Relaxed crystal structures

Hg3As2Se6 (I-43m), relaxed in r2SCAN+rVV10:
{"group": "I-43m", "cell": {"a": 10.975}, "sites": [["Hg", "12d", 0.25, 0.5, 0], ["As", "8c", 0.2465, 0.2465, 0.2465], ["Se", "24g", 0.3917, 0.3917, 0.167]]}

Hg3In2As4Se12 (P-42c), relaxed in r2SCAN+rVV10:
{"group": "P-42c", "cell": {"a": 11.219, "c": 10.319}, "sites": [["Hg", "2f", 0.5, 0.5, 0], ["Hg", "4i", 0.2445, 0.5, 0.25], ["In", "4j", 0, 0.2433, 0.25], ["As", "8n", 0.2428, 0.7481, 0.9944], ["Se", "8n", 0.1564, 0.8886, 0.1391], ["Se", "8n", 0.3869, 0.8979, 0.9215], ["Se", "8n", 0.3863, 0.6634, 0.1454]]}

Hg3InAs3Se9 (I222), relaxed in r2SCAN+rVV10:
{"group": "I222", "cell": {"a": 11.106, "b": 33.37, "c": 10.567}, "sites": [["Hg", "4g", 0, 0.5832, 0], ["Hg", "4g", 0, 0.2468, 0], ["Hg", "8k", 0.5011, 0.1662, 0.2508], ["Hg", "8k", 0.2459, 0.1657, 0.0046], ["In", "4f", 0.239, 0, 0.5], ["In", "4g", 0, 0.079, 0], ["As", "8k", 0.2418, 0.916, 0.746], ["As", "8k", 0.7471, 0.9201, 0.7537], ["As", "8k", 0.2478, 0.2497, 0.7436], ["Se", "8k", 0.1587, 0.9641, 0.8874], ["Se", "8k", 0.3856, 0.9656, 0.6661], ["Se", "8k", 0.3907, 0.889, 0.8917], ["Se", "8k", 0.8922, 0.9479, 0.6136], ["Se", "8k", 0.8957, 0.8723, 0.8342], ["Se", "8k", 0.6669, 0.8707, 0.6061], ["Se", "8k", 0.1628, 0.2957, 0.8954], ["Se", "8k", 0.3953, 0.2987, 0.6763], ["Se", "8k", 0.3854, 0.2208, 0.8955]]}

Hg2InAs2Se6 (P-42c), relaxed in r2SCAN+rVV10:
{"group": "P-42c", "cell": {"a": 11.048, "c": 10.51}, "sites": [["Hg", "2f", 0.5, 0.5, 0], ["Hg", "4i", 0.2505, 0.5, 0.25], ["Hg", "2b", 0.5, 0, 0.25], ["In", "4j", 0, 0.2386, 0.25], ["As", "8n", 0.2413, 0.7484, 0.9964], ["Se", "8n", 0.1577, 0.8941, 0.1377], ["Se", "8n", 0.3867, 0.8977, 0.9172], ["Se", "8n", 0.3901, 0.6675, 0.1444]]}

Hg6InAs3Se12 (R3m), relaxed in r2SCAN+rVV10:
{"group": "R3m", "cell": {"a": 15.772, "c": 9.671}, "sites": [["Hg", "18c", 0.0088, 0.2593, 0], ["In", "3a", 0, 0, 0.1085], ["As", "9b", 0.1637, 0.8363, 0.3524], ["Se", "9b", 0.186, 0.814, 0.1087], ["Se", "9b", 0.2425, 0.7575, 0.8093], ["Se", "18c", 0.0006, 0.2241, 0.731]]}

Hg13In4As12Se36 (C2), relaxed in r2SCAN+rVV10:
{"group": "I2", "cell": {"a": 11.063, "b": 33.226, "c": 10.608, "beta": 90}, "sites": [["Hg", "4c", 0.5, 0.1662, 0.2511], ["Hg", "4c", 0.4994, 0.834, 0.2509], ["Hg", "2a", 0, 0.2472, 0], ["Hg", "2a", 0, 0.7526, 0], ["Hg", "2a", 0, 0.5836, 0], ["Hg", "2a", 0, 0.417, 0], ["Hg", "4c", 0.2474, 0.166, 0.0038], ["Hg", "4c", 0.7527, 0.8342, 0.0037], ["Hg", "2b", 0.5, 0.6647, 0], ["In", "4c", 0.2375, 0.0003, 0.5], ["In", "2a", 0, 0.0794, 0], ["In", "2a", 0, 0.9214, 0], ["As", "4c", 0.2412, 0.9162, 0.7465], ["As", "4c", 0.7594, 0.0844, 0.7456], ["As", "4c", 0.747, 0.9204, 0.7536], ["As", "4c", 0.2519, 0.0804, 0.7522], ["As", "4c", 0.2472, 0.2495, 0.7435], ["As", "4c", 0.7513, 0.75, 0.7451], ["Se", "4c", 0.1582, 0.9648, 0.8867], ["Se", "4c", 0.8428, 0.0359, 0.8855], ["Se", "4c", 0.3851, 0.966, 0.6654], ["Se", "4c", 0.615, 0.0347, 0.6653], ["Se", "4c", 0.3911, 0.8894, 0.8917], ["Se", "4c", 0.6092, 0.1108, 0.8915], ["Se", "4c", 0.8936, 0.9482, 0.6148], ["Se", "4c", 0.1058, 0.0529, 0.6122], ["Se", "4c", 0.8955, 0.8724, 0.8348], ["Se", "4c", 0.1038, 0.1284, 0.8341], ["Se", "4c", 0.6673, 0.8707, 0.6064], ["Se", "4c", 0.3323, 0.1301, 0.6056], ["Se", "4c", 0.1637, 0.296, 0.8951], ["Se", "4c", 0.8353, 0.7037, 0.8966], ["Se", "4c", 0.3949, 0.2986, 0.6747], ["Se", "4c", 0.6041, 0.701, 0.6753], ["Se", "4c", 0.3868, 0.2212, 0.8945], ["Se", "4c", 0.6122, 0.7788, 0.8958]]}
